Relaxed structures from a DFT study of interstitial H in amorphous In-Ga-Zn oxide (In:Ga:Zn = 1:2:1)

They can include metastable forms and reference structures, such as a clean host or a free molecule. Learned potentials proposed many of the starting structures, and made any amorphous part.

A periodic cell (Ga36HIn18O99Zn18, charge +1), relaxed in r2SCAN:
172
Lattice="12.8828 0 0 0 12.8828 0 0 0 12.8828" pbc="T T T"
O 11.351 0.09 0.086
O 3.636 5.65 0.248
O 3.337 2.658 0.554
Ga 1.203 9.209 0.613
O 12.688 5.216 0.799
Ga 4.588 7.21 0.83
Zn 4.809 1.369 0.93
O 9.399 6.875 0.888
In 1.692 6.323 0.993
O 6.386 6.675 1.128
O 10.329 10.137 1.181
In 8.266 10.472 1.174
O 8.668 1.85 1.338
In 11.01 8.152 1.264
Ga 9.188 3.659 1.411
Ga 2.324 11.999 1.398
Ga 6.199 4.795 1.474
O 2.441 10.189 1.514
Zn 12.226 1.036 1.568
Ga 5.264 11.225 1.626
O 6.929 12.082 1.643
O 0.282 8.072 1.763
O 4.023 12.572 1.844
O 3.196 7.517 1.98
O 1.041 0.118 2.2
O 7.84 4.618 2.212
Zn 3.253 3.764 2.349
Zn 8.169 6.878 2.382
O 5.29 9.593 2.41
Ga 7.54 0.907 2.513
O 5.88 1.687 2.516
Ga 12.483 4.395 2.497
O 10.612 3.828 2.557
O 1.709 4.931 2.618
O 12.865 2.578 2.751
O 4.92 4.746 2.808
O 8.081 9.051 2.803
Zn 3.408 9.156 2.919
O 11.111 0.445 3.245
Ga 1.376 1.578 3.42
O 11.083 8.034 3.382
O 3.006 2.328 3.612
Ga 12.853 8.544 3.569
Ga 6.449 9.044 3.838
O 0.592 10.219 3.945
Zn 12.605 11.936 3.871
O 8.121 12.765 3.949
Zn 4.629 1.299 3.975
In 10.644 2.331 4.08
O 12.332 5.388 4.067
O 8.814 6.382 4.074
O 10.792 10.819 4.089
O 8.502 2.546 4.176
Zn 8.234 4.432 4.281
O 5.411 7.546 4.335
Ga 5.156 5.702 4.369
Ga 9.866 12.313 4.424
In 9.61 9.17 4.481
In 1.518 5.694 4.563
Zn 10.711 6.162 4.7
O 0.715 0.627 4.832
O 1.092 7.701 4.785
O 3.388 9.578 4.807
O 5.971 10.616 4.845
O 3.639 12.692 4.929
O 6.622 5.095 5.354
O 3.542 5.85 5.356
O 7.68 8.774 5.403
Ga 4.295 11.063 5.465
In 7.77 1.179 5.677
O 5.547 1.827 5.717
O 9.977 0.726 5.771
O 1.442 3.969 5.769
In 1.421 9.572 5.823
O 11.364 2.932 5.942
Ga 2.071 0.187 5.978
In 4.072 7.845 6.048
O 10.248 7.75 5.994
O 9.427 5.002 6.125
In 8.137 6.743 6.079
O 9.06 11.045 6.096
Ga 7.257 10.685 6.169
Zn 6.369 3.55 6.576
O 1.364 11.524 6.588
Ga 0.031 3.506 6.812
In 3.136 3.487 6.825
O 6.714 12.519 6.783
Ga 4.878 0.589 7.017
Ga 11.287 1.186 7.055
O 12.605 9.311 7.088
O 3.023 1.341 7.155
O 7.916 2.614 7.245
O 2.913 9.051 7.32
O 4.3 11.552 7.282
O 0.214 1.713 7.428
Ga 10.055 3.925 7.456
O 5.433 7.202 7.468
Ga 11.028 8.457 7.463
O 4.872 4.018 7.629
O 11.351 12.293 7.71
O 6.825 9.996 7.825
Ga 9.73 11.41 7.779
O 11.903 4.657 7.86
O 8.076 7.203 8.158
In 0.045 11.059 8.181
O 10.38 2.235 8.314
Ga 6.596 8.301 8.378
O 10.195 9.774 8.528
O 1.925 3.752 8.554
Zn 5.188 5.598 8.611
Ga 3.252 10.331 8.665
O 5.479 0.891 8.848
In 6.188 11.708 8.854
O 8.64 12.416 8.949
In 8.472 1.635 9.002
O 11.099 7.33 8.953
In 1.352 1.611 9.125
O 9.397 4.559 9.154
O 1.834 11.404 9.208
Ga 11.996 5.785 9.294
H 11.908 2.845 9.514
Ga 8.327 5.986 9.514
O 0.873 6.381 9.701
Ga 2.235 5.063 9.797
O 6.64 5.339 9.931
O 3.774 6.073 9.901
O 4.471 10.987 9.922
O 2.843 8.83 9.998
O 5.903 8.398 10.066
O 0.071 9.483 10.111
O 12.615 2.717 10.176
O 0.015 0.081 10.261
Ga 4.597 1.58 10.303
Ga 1.231 8.077 10.444
In 10.923 8.846 10.434
O 2.793 1.29 10.51
O 4.649 3.394 10.62
Ga 4.204 7.74 10.553
O 7.7 2.59 10.675
O 7.002 11.078 10.66
Zn 8.896 11.44 10.696
Zn 9.612 3.529 10.852
O 11.451 5.113 10.939
Ga 6.436 3.854 10.984
O 10.186 1.685 11.13
O 8.855 6.765 11.09
O 10.598 10.745 11.148
In 0.955 11.318 11.081
Ga 11.929 1.16 11.361
O 2.028 4.266 11.458
Zn 3.969 11.93 11.511
Ga 6.053 9.641 11.559
O 5.203 0.739 11.897
In 0.014 4.022 11.986
O 11.329 7.664 12.118
Ga 3.829 4.049 12.235
Ga 10.26 6.071 12.163
O 4.725 8.267 12.236
Zn 6.707 12.423 12.226
Zn 2.07 1.53 12.349
O 1.551 7.852 12.286
O 2.289 12.363 12.429
O 8.599 12.12 12.544
O 9.629 4.323 12.634
Zn 7.741 7.33 12.594
O 7.528 9.202 12.597
Zn 9.427 0.94 12.738
O 0.187 2.034 12.664
O 5.24 10.968 12.665
O 5.841 3.997 12.765
O 0.095 10.543 12.835
Ga 11.192 11.151 12.836

A periodic cell (Ga36HIn18O99Zn18, charge +1), relaxed in HSE06:
172
Lattice="12.8828 0 0 0 12.8828 0 0 0 12.8828" pbc="T T T"
O 11.338 0.09 0.109
O 3.62 5.632 0.253
O 3.33 2.649 0.548
Ga 1.185 9.209 0.608
O 12.723 5.207 0.82
Ga 4.583 7.185 0.809
Zn 4.79 1.356 0.919
O 9.402 6.877 0.892
In 1.696 6.326 1.01
O 6.377 6.666 1.128
O 10.319 10.138 1.173
In 8.264 10.454 1.161
In 10.997 8.161 1.257
O 8.672 1.84 1.359
Ga 9.204 3.648 1.427
Ga 2.317 11.985 1.375
Ga 6.207 4.792 1.467
O 2.418 10.182 1.515
Zn 12.226 1.04 1.588
Ga 5.272 11.22 1.609
O 6.946 12.046 1.659
O 0.261 8.082 1.756
O 4.019 12.55 1.795
O 3.204 7.519 1.959
O 1.052 0.117 2.184
O 7.848 4.613 2.201
Zn 3.261 3.778 2.363
Zn 8.193 6.874 2.395
O 5.298 9.613 2.426
Ga 7.53 0.87 2.494
O 5.881 1.655 2.496
Ga 12.499 4.387 2.511
O 10.633 3.799 2.565
O 1.727 4.952 2.641
O 0.022 2.582 2.732
O 4.941 4.748 2.812
O 8.085 9.046 2.799
Zn 3.424 9.155 2.902
O 11.122 0.466 3.282
Ga 1.395 1.567 3.402
O 11.073 8.048 3.368
O 3.017 2.322 3.6
Ga 12.84 8.55 3.56
Ga 6.468 9.053 3.84
Zn 12.61 11.942 3.889
Zn 4.642 1.307 3.977
O 0.573 10.216 3.958
O 8.131 12.795 3.958
In 10.626 2.337 4.102
O 12.344 5.383 4.074
O 8.833 6.367 4.086
O 10.771 10.831 4.087
O 8.519 2.572 4.225
Zn 8.217 4.444 4.285
O 5.446 7.56 4.343
Ga 5.164 5.722 4.365
Ga 9.865 12.328 4.438
In 9.621 9.176 4.477
In 1.523 5.712 4.572
Zn 10.729 6.164 4.716
O 0.75 0.625 4.823
O 1.066 7.705 4.778
O 3.401 9.569 4.799
O 5.995 10.603 4.864
O 3.657 12.663 4.879
O 3.542 5.913 5.314
O 6.622 5.11 5.356
O 7.718 8.775 5.401
Ga 4.313 11.053 5.452
In 7.777 1.185 5.687
O 5.577 1.801 5.704
O 9.974 0.73 5.792
O 1.451 4.029 5.824
In 1.434 9.559 5.806
Ga 2.117 0.166 5.94
O 11.377 2.933 5.942
O 10.274 7.771 5.994
In 4.085 7.856 6.037
In 8.172 6.754 6.08
O 9.071 11.058 6.112
O 9.442 5.023 6.163
Ga 7.277 10.692 6.182
Zn 6.351 3.547 6.559
O 1.397 11.514 6.555
Ga 0.022 3.525 6.814
O 6.731 12.516 6.801
In 3.101 3.443 6.872
Ga 4.9 0.584 7.01
Ga 11.287 1.214 7.061
O 3.055 1.329 7.099
O 12.628 9.321 7.087
O 7.876 2.594 7.263
O 2.919 9.057 7.3
O 4.309 11.559 7.257
O 0.213 1.744 7.447
Ga 10.067 3.96 7.495
O 5.405 7.224 7.48
Ga 11.05 8.474 7.465
O 4.841 4.041 7.576
O 11.374 12.317 7.703
O 6.824 9.99 7.823
Ga 9.752 11.433 7.783
O 11.906 4.671 7.878
In 0.064 11.084 8.117
O 8.059 7.184 8.155
O 10.369 2.257 8.313
Ga 6.595 8.298 8.369
O 10.229 9.798 8.524
O 1.922 3.735 8.594
Zn 5.164 5.599 8.589
Ga 3.225 10.315 8.66
O 5.452 0.869 8.85
In 6.147 11.687 8.838
In 8.47 1.639 8.996
O 11.118 7.354 8.957
O 8.679 12.438 8.954
In 1.282 1.649 9.177
O 9.402 4.565 9.185
O 1.801 11.382 9.198
Ga 12.002 5.804 9.31
H 11.856 2.858 9.533
Ga 8.3 5.97 9.515
O 0.882 6.385 9.702
Ga 2.23 5.064 9.815
O 6.62 5.307 9.896
O 3.771 6.063 9.907
O 4.442 10.984 9.9
O 2.85 8.807 9.983
O 5.908 8.396 10.057
O 0.092 9.474 10.137
O 12.56 2.736 10.195
O 0.006 0.108 10.29
Ga 4.565 1.561 10.294
In 10.962 8.874 10.427
O 2.761 1.292 10.497
Ga 4.215 7.732 10.537
Ga 1.244 8.07 10.457
O 4.633 3.368 10.629
O 6.992 11.068 10.626
O 7.689 2.593 10.658
Zn 8.893 11.452 10.685
Zn 9.577 3.518 10.885
Ga 6.413 3.843 10.97
O 11.476 5.15 10.961
O 10.165 1.676 11.147
O 8.806 6.701 11.112
In 0.921 11.323 11.063
O 10.591 10.747 11.158
Ga 11.904 1.17 11.39
O 2.013 4.262 11.465
Ga 6.07 9.624 11.546
Zn 3.964 11.901 11.513
O 5.183 0.718 11.878
In 0.007 4.033 12.005
O 11.281 7.687 12.114
Ga 3.817 4.036 12.238
Ga 10.246 6.074 12.157
O 4.743 8.24 12.22
Zn 6.69 12.401 12.179
Zn 2.055 1.52 12.347
O 1.546 7.847 12.297
O 2.274 12.338 12.406
O 8.569 12.115 12.532
Zn 7.731 7.321 12.61
O 7.538 9.196 12.586
O 0.175 2.045 12.659
O 9.672 4.311 12.659
O 5.255 10.946 12.65
Zn 9.413 0.92 12.755
O 5.836 4.01 12.753
O 0.088 10.547 12.824
Ga 11.19 11.153 12.839

A periodic cell (Ga36HIn18O99Zn18, net moment 1 μB), relaxed in r2SCAN:
172
Lattice="12.8828 0 0 0 12.8828 0 0 0 12.8828" pbc="T T T"
O 11.438 0.09 0.052
O 3.675 5.575 0.35
O 3.357 2.635 0.571
Ga 1.173 9.232 0.579
O 12.72 5.246 0.823
Zn 4.854 1.326 0.925
O 9.465 6.751 0.867
Ga 4.615 7.173 0.873
O 10.325 10.011 0.908
In 1.718 6.32 0.978
O 6.397 6.617 1.114
In 11.033 8.097 1.18
O 8.717 2.046 1.29
Ga 9.359 3.811 1.33
Ga 2.349 12.008 1.426
Zn 12.268 1.018 1.529
Ga 6.228 4.757 1.491
In 8.389 10.508 1.481
O 2.321 10.197 1.616
Ga 5.261 11.133 1.606
O 6.896 11.943 1.573
O 0.282 8.08 1.745
O 4.06 12.539 1.842
O 3.191 7.484 1.993
O 7.916 4.646 2.17
O 1.077 0.123 2.298
Zn 3.306 3.807 2.313
Zn 8.155 6.808 2.339
O 5.189 9.524 2.436
O 5.899 1.788 2.494
Ga 12.524 4.432 2.535
O 10.643 3.923 2.645
O 1.716 4.928 2.642
Ga 7.684 1.443 2.724
O 12.828 2.589 2.822
O 7.894 8.77 2.768
O 4.974 4.746 2.858
Zn 3.333 9.119 2.939
O 11.134 0.357 3.237
O 11.052 8.059 3.318
Ga 1.43 1.674 3.432
O 9.61 10.753 3.355
Ga 12.806 8.538 3.538
O 3.066 2.384 3.598
Ga 6.358 8.981 3.84
O 8.013 0.072 3.939
Zn 12.743 12.159 3.909
Zn 4.669 1.302 3.962
In 10.717 2.294 4.038
O 0.317 10.281 4.015
O 8.507 2.586 4.129
O 12.373 5.462 4.091
O 8.834 6.431 4.088
Zn 8.277 4.482 4.253
Ga 9.738 12.264 4.33
Ga 5.146 5.683 4.433
O 5.344 7.526 4.415
In 9.438 8.975 4.364
In 1.55 5.732 4.577
Zn 10.716 6.123 4.733
O 1.109 7.771 4.726
O 3.333 9.602 4.809
O 5.976 10.582 4.838
O 3.593 12.685 4.794
O 0.771 0.782 4.886
H 11.589 11.276 4.944
O 6.646 5.08 5.374
O 3.529 5.86 5.414
Ga 4.291 11.095 5.379
O 7.611 8.73 5.469
O 10.018 0.724 5.673
O 5.61 1.778 5.714
In 7.797 1.137 5.772
O 1.459 3.991 5.776
In 1.393 9.611 5.823
O 11.385 2.944 5.9
Ga 2.136 0.218 5.982
O 10.239 7.756 5.965
O 9.433 4.983 6.071
In 8.11 6.707 6.113
In 4.055 7.862 6.12
O 9.086 11.071 6.06
Ga 7.268 10.634 6.175
O 1.32 11.581 6.53
Zn 6.371 3.509 6.602
Ga 0.041 3.511 6.796
O 6.718 12.457 6.815
In 3.116 3.483 6.879
Ga 11.313 1.181 7.015
Ga 4.912 0.571 7.052
O 3.111 1.368 7.085
O 12.57 9.388 7.058
O 4.234 11.574 7.184
O 7.896 2.57 7.312
O 2.858 9.063 7.336
Ga 10.107 3.925 7.385
Ga 11.005 8.509 7.419
O 0.227 1.748 7.454
O 4.872 4.054 7.603
O 5.413 7.224 7.554
O 11.329 12.312 7.704
O 11.931 4.741 7.766
Ga 9.705 11.428 7.786
O 6.859 9.989 7.863
O 10.384 2.243 8.22
O 8.06 7.11 8.193
In 0.057 11.125 8.177
Ga 6.638 8.295 8.43
O 10.137 9.773 8.492
O 1.908 3.804 8.606
Ga 3.286 10.398 8.617
Zn 5.232 5.57 8.666
O 5.456 0.876 8.863
O 11.147 7.382 8.896
In 6.313 11.741 8.923
O 8.613 12.44 8.947
In 8.574 1.702 9.141
O 9.437 4.491 9.089
Ga 12.135 5.886 9.184
O 1.843 11.42 9.192
In 1.139 1.796 9.304
Ga 8.343 5.872 9.542
O 0.99 6.481 9.597
Ga 2.279 5.118 9.836
O 4.508 11.072 9.831
O 6.7 5.126 9.914
O 3.845 6.079 9.963
O 2.931 8.882 10.011
O 5.996 8.376 10.139
O 0.109 9.512 10.069
O 12.861 0.117 10.256
Ga 4.553 1.522 10.328
O 12.489 2.769 10.398
Zn 10.546 3.501 10.382
Ga 1.303 8.148 10.419
In 10.96 8.898 10.395
O 2.726 1.331 10.517
Ga 4.266 7.768 10.575
O 4.652 3.345 10.652
O 7.037 11.04 10.743
O 11.6 5.222 10.826
Zn 8.909 11.546 10.766
O 10.123 1.663 10.95
O 7.535 2.247 10.862
Ga 6.467 3.702 11.043
O 10.646 10.83 11.016
O 8.837 6.678 11.101
In 0.952 11.377 11.069
Ga 11.872 1.165 11.416
O 2.053 4.359 11.505
Zn 3.982 11.869 11.491
Ga 6.156 9.594 11.672
O 5.158 0.656 11.914
O 11.335 7.651 12.032
In 0.05 4 12.057
Ga 10.317 6.025 12.073
Ga 3.847 4.018 12.25
O 1.577 7.87 12.27
O 4.771 8.206 12.276
Zn 8.853 1.376 12.371
Zn 2.082 1.503 12.383
Zn 6.718 12.341 12.376
O 2.302 12.339 12.451
O 8.655 12.353 12.516
O 9.999 4.224 12.553
Zn 7.832 7.378 12.631
O 5.139 10.85 12.651
Ga 11.155 11.205 12.742
O 0.24 2.016 12.806
O 5.864 3.923 12.806
O 7.595 9.235 12.763
O 0.076 10.532 12.768

A periodic cell (Ga36HIn18O99Zn18, net moment 1 μB), relaxed in HSE06:
172
Lattice="12.8828 0 0 0 12.8828 0 0 0 12.8828" pbc="T T T"
O 11.441 0.13 0.065
O 3.659 5.568 0.352
O 3.359 2.638 0.556
Ga 1.129 9.262 0.599
O 12.752 5.243 0.826
Zn 4.848 1.33 0.912
O 9.462 6.773 0.869
Ga 4.611 7.152 0.855
O 10.33 10.075 0.938
In 1.72 6.332 0.98
O 6.392 6.618 1.119
In 10.991 8.151 1.162
O 8.729 2.064 1.302
Ga 9.377 3.822 1.337
Ga 2.351 12.014 1.403
Zn 12.305 1.085 1.497
Ga 6.239 4.762 1.478
In 8.389 10.494 1.501
Ga 5.271 11.135 1.591
O 6.909 11.917 1.552
O 2.18 10.231 1.742
O 0.23 8.123 1.769
O 4.059 12.527 1.799
O 3.186 7.506 1.959
O 7.922 4.647 2.161
O 1.09 0.149 2.286
Zn 3.311 3.825 2.301
Zn 8.169 6.803 2.351
O 5.898 1.79 2.479
Ga 12.532 4.452 2.542
O 5.173 9.558 2.463
Ga 7.679 1.489 2.73
O 10.661 3.916 2.654
O 1.723 4.95 2.656
O 12.843 2.6 2.821
O 4.988 4.749 2.843
O 7.885 8.773 2.778
Zn 3.332 9.12 2.931
O 11.117 0.335 3.304
O 10.976 8.042 3.295
Ga 1.449 1.709 3.44
O 9.616 10.749 3.403
O 3.082 2.401 3.588
Ga 12.725 8.408 3.562
Ga 6.354 8.983 3.839
Zn 12.78 12.267 3.817
O 7.963 0.102 3.938
Zn 4.679 1.316 3.966
In 10.693 2.291 4.044
O 8.506 2.593 4.136
O 12.383 5.542 4.063
O 8.807 6.413 4.113
O 12.759 10.288 4.196
Zn 8.24 4.481 4.258
Ga 9.659 12.291 4.317
Ga 5.147 5.674 4.419
O 5.371 7.516 4.402
In 9.402 8.963 4.374
In 1.564 5.733 4.587
O 1.093 7.802 4.727
O 3.603 12.651 4.734
Zn 10.687 6.085 4.773
O 3.328 9.579 4.823
O 0.814 0.782 4.882
O 5.987 10.564 4.855
H 12.214 10.248 5.002
O 6.631 5.069 5.382
O 3.532 5.9 5.384
Ga 4.302 11.082 5.354
O 7.608 8.718 5.49
O 9.98 0.722 5.681
O 5.607 1.749 5.717
In 7.777 1.133 5.796
O 1.46 4.015 5.795
Ga 2.181 0.157 5.944
O 11.399 2.939 5.88
In 1.494 9.493 5.936
O 10.241 7.763 5.957
O 9.434 4.989 6.102
In 8.084 6.695 6.127
In 4.137 7.831 6.13
O 9.082 11.078 6.067
Ga 7.271 10.624 6.194
O 1.312 11.512 6.42
Zn 6.337 3.492 6.612
Ga 0.037 3.517 6.797
O 6.707 12.44 6.829
In 3.086 3.427 6.902
O 12.501 9.456 6.92
Ga 11.295 1.211 7.002
O 3.113 1.329 7.049
Ga 4.914 0.549 7.06
O 4.191 11.572 7.147
O 7.841 2.539 7.338
Ga 10.127 3.964 7.425
Ga 10.984 8.515 7.416
O 2.937 9.003 7.383
O 0.21 1.768 7.468
O 5.493 7.205 7.542
O 4.827 4.069 7.573
O 11.338 12.325 7.653
O 11.937 4.757 7.769
Ga 9.71 11.449 7.781
O 6.864 9.994 7.88
In 0.06 11.151 8.103
O 10.36 2.262 8.196
O 8.103 7.123 8.204
Ga 6.677 8.298 8.443
O 10.162 9.799 8.488
O 1.898 3.803 8.613
Ga 3.298 10.408 8.624
Zn 5.23 5.559 8.657
O 5.442 0.86 8.864
O 11.193 7.416 8.888
In 6.33 11.745 8.936
O 8.626 12.456 8.944
In 8.58 1.715 9.144
O 9.45 4.508 9.117
O 1.818 11.41 9.136
Ga 12.145 5.901 9.194
In 1.106 1.826 9.32
Ga 8.337 5.876 9.55
O 0.999 6.497 9.607
Ga 2.287 5.132 9.821
O 4.51 11.102 9.809
O 6.701 5.118 9.896
O 3.845 6.102 9.936
O 2.934 8.904 10.044
O 0.125 9.516 10.035
O 5.999 8.392 10.133
O 12.863 0.146 10.266
Ga 4.543 1.515 10.322
O 12.473 2.802 10.409
Ga 1.31 8.159 10.443
In 10.993 8.932 10.384
O 2.716 1.333 10.492
Zn 10.515 3.546 10.467
Ga 4.275 7.779 10.563
O 4.656 3.334 10.651
O 7.041 11.037 10.745
O 11.614 5.262 10.844
Zn 8.915 11.57 10.762
O 10.125 1.683 10.95
O 7.549 2.269 10.856
Ga 6.464 3.705 11.033
O 10.647 10.841 11.025
In 0.937 11.385 11.026
O 8.814 6.657 11.118
Ga 11.87 1.194 11.417
O 2.067 4.367 11.484
Zn 3.995 11.86 11.494
Ga 6.176 9.586 11.676
O 5.159 0.648 11.902
In 0.077 4.027 12.048
O 11.298 7.695 12.03
Ga 10.313 6.056 12.077
Ga 3.847 4.017 12.241
O 1.549 7.9 12.302
O 4.798 8.178 12.264
Zn 8.85 1.399 12.372
Zn 2.092 1.498 12.357
O 2.294 12.312 12.43
Zn 6.726 12.329 12.368
O 8.656 12.386 12.495
O 10.012 4.251 12.564
Zn 7.814 7.372 12.639
O 5.133 10.821 12.647
O 0.063 10.552 12.734
Ga 11.15 11.248 12.74
O 0.262 2.043 12.783
O 5.862 3.95 12.789
O 7.606 9.235 12.773

A periodic cell (Ga36HIn18O99Zn18, charge -1), relaxed in r2SCAN:
172
Lattice="12.8828 0 0 0 12.8828 0 0 0 12.8828" pbc="T T T"
O 11.461 0.058 0.028
O 3.69 5.59 0.331
O 3.357 2.629 0.57
Ga 1.184 9.22 0.581
O 12.731 5.252 0.806
Zn 4.861 1.313 0.924
O 9.486 6.762 0.88
Ga 4.615 7.189 0.88
O 10.329 10.004 0.903
In 1.733 6.31 0.968
O 6.393 6.63 1.104
In 11.048 8.108 1.218
O 8.64 2.107 1.252
Ga 9.338 3.842 1.308
Ga 2.358 12.011 1.395
Ga 6.224 4.77 1.478
In 8.391 10.515 1.496
Zn 12.208 0.953 1.59
O 2.363 10.197 1.566
Ga 5.261 11.109 1.593
O 6.884 11.933 1.553
O 0.297 8.059 1.751
O 4.075 12.521 1.816
O 3.185 7.492 1.993
O 1.172 0.298 2.088
O 7.907 4.688 2.159
Zn 3.308 3.763 2.327
Zn 8.172 6.821 2.354
O 5.188 9.502 2.432
O 5.898 1.785 2.493
Ga 12.526 4.439 2.513
O 10.63 4.003 2.602
O 1.739 4.919 2.621
Ga 7.697 1.466 2.732
O 4.971 4.732 2.844
O 7.911 8.758 2.787
O 12.822 2.633 2.88
Zn 3.314 9.134 2.939
O 10.915 0.601 3.052
O 9.528 10.806 3.317
Ga 1.416 1.64 3.381
O 11.074 8.112 3.366
O 3.051 2.378 3.641
Ga 12.868 8.507 3.562
Ga 6.366 8.958 3.835
O 8.047 0.092 3.925
Zn 4.67 1.301 3.953
In 10.701 2.402 4.028
O 0.536 10.181 4
O 8.481 2.626 4.13
O 12.38 5.479 4.064
O 8.849 6.411 4.093
Ga 9.89 12.36 4.199
Zn 8.276 4.503 4.258
Ga 5.16 5.649 4.425
O 5.354 7.491 4.397
In 9.451 9.095 4.418
In 1.567 5.674 4.566
Zn 12.778 11.901 4.614
Zn 10.735 6.201 4.665
O 1.133 7.681 4.775
O 3.387 9.547 4.827
O 5.991 10.577 4.819
O 3.602 12.653 4.75
O 0.806 0.741 4.851
H 11.276 11.569 5.017
O 6.648 5.067 5.385
O 3.554 5.803 5.423
Ga 4.308 11.077 5.357
O 7.595 8.705 5.472
O 9.985 0.755 5.691
O 5.603 1.762 5.708
In 7.815 1.103 5.761
O 1.461 3.968 5.784
In 1.445 9.52 5.847
O 11.377 2.974 5.911
Ga 2.185 0.203 5.958
O 10.232 7.784 5.964
O 9.428 4.997 6.106
In 8.139 6.715 6.117
In 4.086 7.817 6.112
O 9.052 10.985 6.11
Ga 7.246 10.613 6.189
O 1.207 11.581 6.404
Zn 6.38 3.487 6.59
Ga 0.044 3.499 6.802
O 6.686 12.441 6.827
In 3.134 3.479 6.864
Ga 11.275 1.19 7.011
Ga 4.919 0.566 7.055
O 3.113 1.359 7.075
O 12.592 9.351 7.058
O 4.155 11.586 7.147
O 7.865 2.521 7.324
O 0.209 1.734 7.448
Ga 10.132 3.952 7.403
Ga 11.013 8.499 7.428
O 2.891 9.025 7.351
O 4.887 4.015 7.624
O 5.421 7.183 7.56
O 11.309 12.328 7.744
O 11.953 4.743 7.777
Ga 9.699 11.416 7.781
O 6.751 9.971 7.854
In 0.025 11.108 8.149
O 10.38 2.265 8.231
O 8.071 7.127 8.204
Ga 6.624 8.276 8.434
O 10.174 9.773 8.507
O 1.921 3.797 8.597
Ga 3.293 10.392 8.606
Zn 5.244 5.537 8.677
O 5.431 0.866 8.872
O 11.149 7.37 8.902
In 6.326 11.746 8.935
O 8.604 12.43 8.949
In 8.58 1.697 9.14
O 9.452 4.514 9.109
O 1.823 11.411 9.125
Ga 12.146 5.882 9.195
In 1.126 1.793 9.301
Ga 8.357 5.893 9.558
O 1.002 6.481 9.591
Ga 2.288 5.111 9.828
O 4.505 11.082 9.81
O 6.716 5.139 9.935
O 3.848 6.082 9.95
O 2.933 8.893 10.02
O 5.995 8.359 10.147
O 0.112 9.503 10.058
O 12.868 0.122 10.256
Ga 4.528 1.525 10.334
O 12.483 2.779 10.383
Zn 10.527 3.515 10.425
Ga 1.306 8.144 10.422
In 10.962 8.884 10.408
O 2.703 1.359 10.541
O 4.654 3.349 10.649
Ga 4.261 7.765 10.581
O 7.047 11.017 10.739
O 11.616 5.236 10.842
Zn 8.917 11.546 10.773
O 7.536 2.246 10.853
O 10.126 1.665 10.959
Ga 6.471 3.698 11.044
O 10.645 10.815 11.015
In 0.956 11.369 11.036
O 8.863 6.728 11.101
Ga 11.877 1.168 11.428
O 2.063 4.372 11.504
Zn 3.991 11.859 11.48
Ga 6.166 9.58 11.675
O 5.158 0.653 11.906
In 0.065 3.996 12.048
Ga 10.335 6.05 12.081
O 11.359 7.664 12.057
Ga 3.849 4.014 12.254
O 1.587 7.859 12.266
O 4.763 8.214 12.278
Zn 8.848 1.384 12.374
Zn 2.036 1.475 12.434
O 2.313 12.309 12.403
Zn 6.716 12.337 12.379
O 9.95 4.253 12.516
O 8.647 12.367 12.504
O 5.145 10.839 12.635
Zn 7.846 7.381 12.651
O 0.091 10.504 12.742
Ga 11.179 11.181 12.737
O 0.194 2.032 12.81
O 5.863 3.922 12.802
O 7.598 9.235 12.775
